Relaxed structures from a DFT study of interstitial Pt in Pt2Al3 (P-3m1)

They can include metastable forms and reference structures, such as a clean host or a free molecule. Learned potentials proposed many of the starting structures, and made any amorphous part.

A periodic cell (Al81Pt55), relaxed in r2SCAN:
136
Lattice="12.636 0 0 -6.318 10.9431 0 0 0 15.5747" pbc="T T T"
Al 4.212 7.296 0.026
Pt -0.014 2.44 0.858
Pt 4.212 2.427 0.873
Pt 8.438 2.44 0.858
Pt -2.106 6.064 0.858
Pt 2.108 6.082 0.856
Pt 6.316 6.082 0.856
Pt -4.207 9.731 0.873
Pt -0.005 9.731 0.873
Pt 4.212 9.725 0.856
Al 10.53 1.215 1.833
Al 2.02 1.266 1.807
Al 6.404 1.266 1.807
Al 0 4.864 1.833
Al 4.212 4.872 1.825
Al 8.424 4.864 1.833
Al -2.106 8.412 1.807
Al 2.112 8.508 1.825
Al 6.312 8.508 1.825
Pt 4.213 0.002 2.596
Al -0.006 2.436 3.365
Al 8.431 2.436 3.365
Al 4.212 2.532 3.383
Al -2.106 6.073 3.365
Al 2.105 6.08 3.357
Al 6.319 6.08 3.357
Al -4.298 9.678 3.383
Al 0.086 9.678 3.383
Al 4.212 9.728 3.357
Pt 2.111 1.214 4.318
Pt 6.313 1.214 4.318
Pt 10.53 1.219 4.334
Pt -0.003 4.863 4.334
Pt 4.212 4.88 4.332
Pt 8.427 4.863 4.334
Pt -2.106 8.518 4.318
Pt 2.12 8.504 4.331
Pt 6.304 8.504 4.331
Al -0.003 0.004 5.196
Al 8.427 0.004 5.196
Al -2.106 3.648 5.164
Al 2.102 3.649 5.196
Al 6.322 3.649 5.196
Al -4.21 7.292 5.196
Al -0.002 7.292 5.196
Al 4.212 7.296 5.214
Al 4.212 0.001 5.334
Pt -0.006 2.436 6.06
Pt 4.212 2.437 6.058
Pt 8.43 2.436 6.06
Pt -2.106 6.073 6.061
Pt 2.109 6.082 6.057
Pt 6.315 6.082 6.057
Pt -4.216 9.726 6.058
Pt 0.003 9.726 6.058
Pt 4.212 9.724 6.057
Al 2.093 1.224 7.029
Al 6.331 1.224 7.029
Al 10.53 1.207 7.024
Al 0.008 4.869 7.024
Al 4.212 4.873 7.031
Al 8.415 4.869 7.024
Al -2.106 8.496 7.029
Al 2.114 8.507 7.031
Al 6.31 8.507 7.031
Al -0.002 2.433 8.553
Al 4.212 2.433 8.557
Al 8.426 2.433 8.553
Al -2.106 6.078 8.553
Al 2.106 6.08 8.555
Al 6.318 6.08 8.555
Al -4.213 9.727 8.557
Al 0.001 9.727 8.557
Al 4.212 9.727 8.555
Pt 2.106 1.216 9.519
Pt 6.318 1.216 9.519
Pt 10.53 1.216 9.513
Pt 0 4.864 9.514
Pt 4.212 4.865 9.523
Pt 8.424 4.864 9.514
Pt -2.106 8.512 9.519
Pt 2.107 8.511 9.522
Pt 6.317 8.511 9.522
Al 0 0 10.382
Al 4.212 0 10.382
Al 8.424 0 10.382
Al -2.106 3.648 10.387
Al 2.106 3.648 10.382
Al 6.318 3.648 10.382
Al -4.212 7.296 10.382
Al 0 7.296 10.382
Al 4.212 7.296 10.377
Pt -0.001 2.433 11.242
Pt 4.212 2.432 11.246
Pt 8.425 2.433 11.242
Pt -2.106 6.079 11.242
Pt -4.212 9.728 11.246
Pt 0 9.727 11.246
Pt 2.106 6.08 11.251
Pt 6.318 6.08 11.251
Pt 4.212 9.728 11.251
Al 2.105 1.217 12.208
Al 6.319 1.217 12.208
Al 10.53 1.217 12.21
Al 0 4.864 12.21
Al 4.212 4.866 12.211
Al 8.424 4.864 12.21
Al -2.106 8.511 12.208
Al 2.108 8.511 12.211
Al 6.316 8.511 12.211
Al -0.008 2.437 13.734
Al 4.212 2.448 13.735
Al 8.432 2.437 13.734
Al -2.106 6.071 13.734
Al 2.098 6.075 13.741
Al 6.327 6.075 13.741
Al -4.225 9.72 13.736
Al 0.014 9.72 13.736
Al 4.212 9.737 13.741
Pt 2.103 1.218 14.707
Pt 6.322 1.218 14.707
Pt 10.53 1.22 14.708
Pt -0.003 4.862 14.708
Pt 4.212 4.871 14.704
Pt 8.427 4.862 14.708
Pt -2.106 8.508 14.707
Pt 2.112 8.508 14.704
Pt 6.312 8.508 14.704
Al 4.212 0.001 15.432
Al -2.106 3.648 15.551
Al 2.108 3.652 15.568
Al 6.317 3.652 15.568
Al 0.004 7.295 15.568
Al 8.42 7.295 15.568
Al 2.109 10.94 15.568
Al 6.315 10.94 15.568

A periodic cell (Al81Pt55), relaxed in r2SCAN:
136
Lattice="12.636 0 0 -6.318 10.9431 0 0 0 15.5747" pbc="T T T"
Al 4.2 0.018 0.024
Al 8.424 0 0.042
Al 6.3 3.631 0.002
Al 0.009 7.276 0.024
Al 4.189 7.289 0.002
Pt -0.013 2.424 0.556
Pt 8.435 2.433 0.864
Pt 4.082 2.483 0.941
Pt 2.085 5.941 0.941
Pt -2.116 6.066 0.861
Pt 6.341 6.093 0.856
Pt -4.229 9.726 0.861
Pt -0.007 9.724 0.86
Pt 4.218 9.736 0.864
Al 1.912 1.11 1.844
Al 6.338 1.213 1.817
Al -0.189 4.749 1.844
Al 4.357 4.947 1.799
Al 8.432 4.853 1.834
Al -2.107 8.511 1.826
Al 2.113 8.531 1.817
Al 6.313 8.524 1.834
Al 10.677 1.301 1.864
Al 2.154 3.676 2.609
Pt 0.08 2.478 3.234
Al 4.349 2.318 3.402
Al 8.44 2.418 3.352
Al -2.109 6.123 3.371
Al 6.347 6.097 3.375
Al 2.076 6.255 3.402
Al -4.176 9.703 3.371
Al 0.002 9.729 3.356
Al 4.208 9.748 3.352
Pt 6.363 1.202 4.333
Pt 4.112 4.806 4.268
Pt 8.444 4.858 4.329
Pt -2.095 8.518 4.328
Pt 6.323 8.532 4.329
Pt 2.116 8.558 4.333
Pt 2.271 1.176 4.374
Pt 10.473 1.183 4.373
Pt 0.048 5.027 4.374
Al 0.033 0.07 5.039
Al -2.029 3.642 5.039
Al 8.445 0.012 5.235
Al 6.317 3.657 5.199
Al -4.211 7.296 5.191
Al 0.004 7.334 5.243
Al 4.219 7.29 5.199
Al -2.071 10.928 5.243
Al 2.069 3.627 5.421
Pt 6.306 6.072 6.028
Pt -0.013 2.424 6.08
Pt 4.239 2.449 6.089
Pt 8.434 2.454 6.06
Pt -2.121 6.083 6.069
Pt 2.134 6.095 6.089
Pt -4.216 9.712 6.069
Pt 0.021 9.739 6.064
Pt 4.236 9.725 6.06
Al 2.092 1.185 7.034
Al 6.343 1.235 7.035
Al 10.535 1.219 7.033
Al -0.033 4.867 7.034
Al 4.235 4.877 7.027
Al 8.437 4.856 7.016
Al -2.106 8.512 7.024
Al 2.135 8.524 7.035
Al 6.317 8.527 7.016
Al -0.001 2.431 8.546
Al 6.321 6.081 8.537
Al 4.215 2.43 8.564
Al 8.432 2.437 8.551
Al -2.112 6.085 8.555
Al 2.105 6.083 8.564
Al -4.21 9.72 8.555
Al 0.003 9.729 8.557
Al 4.22 9.731 8.551
Pt 2.107 1.211 9.521
Pt 6.322 1.212 9.525
Pt 10.525 1.213 9.524
Pt -0.004 4.867 9.521
Pt 4.215 4.865 9.519
Pt 8.417 4.867 9.509
Pt -2.099 8.516 9.519
Pt 2.104 8.518 9.525
Pt 6.317 8.504 9.509
Al 4.215 -0.001 10.377
Al 8.423 0 10.372
Al 2.107 3.648 10.373
Al 6.316 3.649 10.376
Al 10.522 3.65 10.378
Al 0 7.298 10.377
Al 4.212 7.293 10.376
Al 8.422 7.294 10.383
Al 6.316 10.935 10.379
Pt -0.005 2.429 11.218
Pt 4.217 2.434 11.244
Pt 8.411 2.436 11.244
Pt -2.115 6.085 11.237
Pt 2.11 6.084 11.244
Pt 6.317 6.079 11.237
Pt -4.212 9.717 11.237
Pt 4.209 9.714 11.244
Pt 0.002 9.729 11.265
Al 2.118 1.204 12.191
Al 6.314 1.214 12.219
Al 10.499 1.198 12.192
Al -0.004 4.88 12.191
Al 4.209 4.862 12.205
Al 8.42 4.863 12.207
Al -2.105 8.512 12.216
Al 2.102 8.509 12.219
Al 6.315 8.508 12.207
Al -0.039 2.409 13.654
Al 4.233 2.407 13.74
Al 8.401 2.431 13.737
Al -2.119 6.096 13.73
Al 2.095 6.11 13.74
Al 6.316 6.078 13.725
Al -4.204 9.707 13.729
Al 4.2 9.708 13.737
Al -0.013 9.72 13.756
Pt 2.141 1.179 14.666
Pt 6.298 1.222 14.733
Pt 10.465 1.179 14.667
Pt -0.014 4.913 14.666
Pt 4.215 4.866 14.694
Pt 8.404 4.869 14.702
Pt -2.11 8.509 14.723
Pt 2.101 8.491 14.733
Pt 6.313 8.491 14.702
Al 2.09 3.639 15.278
Al 10.497 3.645 15.486
Al 6.299 10.917 15.486
Al -4.206 7.299 15.558

A periodic cell (Al81Pt55), relaxed in r2SCAN:
136
Lattice="12.636 0 0 -6.318 10.9431 0 0 0 15.5747" pbc="T T T"
Al 4.198 7.274 0.014
Pt -6.282 10.902 0.408
Pt 4.219 2.327 0.928
Pt 8.449 2.448 0.854
Pt -0.027 2.612 0.863
Pt -2.105 6.064 0.854
Pt 2.09 6.082 0.86
Pt 6.323 6.081 0.866
Pt 4.047 9.65 0.87
Pt -0.082 9.777 0.92
Pt -3.912 9.723 0.965
Al 1.852 1.218 1.762
Al 10.628 1.156 1.788
Al 6.464 1.3 1.798
Al -0.003 4.912 1.844
Al 4.217 4.88 1.813
Al 8.418 4.867 1.825
Al -2.032 8.33 1.839
Al 2.061 8.485 1.83
Al 6.314 8.622 1.765
Al 4.195 0.032 2.477
Al 6.321 6.108 3.341
Al 8.473 2.435 3.354
Al -0.019 2.49 3.375
Al 4.193 2.579 3.39
Al -2.115 6.045 3.381
Al 2.107 6.078 3.361
Al -4.287 9.625 3.419
Al 0.1 9.671 3.407
Al 4.17 9.707 3.358
Pt 2.169 1.178 4.253
Pt 6.25 1.181 4.275
Pt 10.539 1.211 4.306
Pt 4.211 4.893 4.33
Pt 8.422 4.864 4.326
Pt 6.297 8.512 4.305
Pt -2.09 8.556 4.322
Pt 0.001 4.882 4.351
Pt 2.103 8.496 4.353
Al 0.009 0.009 5.172
Al 8.419 0.01 5.196
Al 2.103 3.641 5.203
Al 6.32 3.641 5.178
Al 10.529 3.645 5.183
Al -4.209 7.293 5.209
Al -0.007 7.295 5.226
Al 4.211 7.302 5.217
Al -2.108 10.941 5.396
Pt 0.007 2.427 6.042
Pt 8.419 2.428 6.036
Pt 6.315 6.084 6.042
Pt 4.214 9.73 6.046
Pt 4.21 2.436 6.058
Pt -2.11 6.08 6.061
Pt 2.111 6.079 6.061
Pt -4.218 9.726 6.066
Pt 0.005 9.732 6.077
Al 2.084 1.224 7.018
Al 6.337 1.23 7.021
Al 10.534 1.206 7.009
Al 0.008 4.865 7.026
Al 4.213 4.871 7.026
Al 8.414 4.866 7.016
Al -2.11 8.491 7.036
Al 2.117 8.512 7.034
Al 6.31 8.515 7.021
Al -0.001 2.433 8.549
Al 8.428 2.432 8.543
Al 6.319 6.084 8.543
Al 4.209 2.432 8.552
Al -2.109 6.077 8.555
Al 2.106 6.081 8.554
Al -4.216 9.729 8.564
Al 0 9.731 8.563
Al 4.212 9.731 8.55
Pt 2.104 1.217 9.512
Pt 6.319 1.221 9.511
Pt 10.53 1.218 9.504
Pt 0.001 4.865 9.51
Pt 4.213 4.866 9.513
Pt 8.421 4.863 9.505
Pt -2.11 8.513 9.519
Pt 2.108 8.512 9.518
Pt 6.314 8.512 9.515
Al 4.208 0.004 10.384
Al 8.426 0.004 10.382
Al 12.634 0.002 10.377
Al -2.107 3.648 10.385
Al 2.106 3.649 10.38
Al 6.319 3.649 10.37
Al 0 7.296 10.399
Al 4.213 7.297 10.372
Al 8.419 7.297 10.382
Pt -0.002 2.432 11.24
Pt 4.217 2.44 11.235
Pt 8.425 2.437 11.234
Pt -2.112 6.078 11.229
Pt 2.111 6.08 11.241
Pt 6.315 6.072 11.238
Pt 0.001 9.733 11.232
Pt -4.223 9.731 11.259
Pt 4.213 9.73 11.25
Al 2.11 1.222 12.195
Al 6.321 1.225 12.198
Al 10.529 1.217 12.203
Al -0.002 4.856 12.205
Al 4.215 4.869 12.211
Al 8.418 4.865 12.207
Al -2.124 8.521 12.202
Al 2.121 8.516 12.207
Al 6.31 8.499 12.203
Al -0.008 2.394 13.747
Al 8.463 2.425 13.73
Al 4.184 2.465 13.732
Al -2.102 6.079 13.718
Al 2.09 6.078 13.732
Al 6.321 6.097 13.739
Al 0.033 9.7 13.719
Al -4.319 9.748 13.782
Al 4.257 9.764 13.762
Pt 2.118 1.244 14.669
Pt 6.333 1.23 14.68
Pt 10.527 1.224 14.693
Pt -0.002 4.884 14.683
Pt 4.213 4.85 14.716
Pt 8.42 4.871 14.7
Pt -2.092 8.496 14.67
Pt 2.082 8.505 14.69
Pt 6.296 8.468 14.685
Al 4.232 0.012 15.192
Al 8.399 0.001 15.537
Al 10.514 3.666 15.512
Al 0.001 7.308 15.523
Al 6.31 3.648 15.556
Al 2.128 3.656 15.568
Al -4.214 7.313 15.558
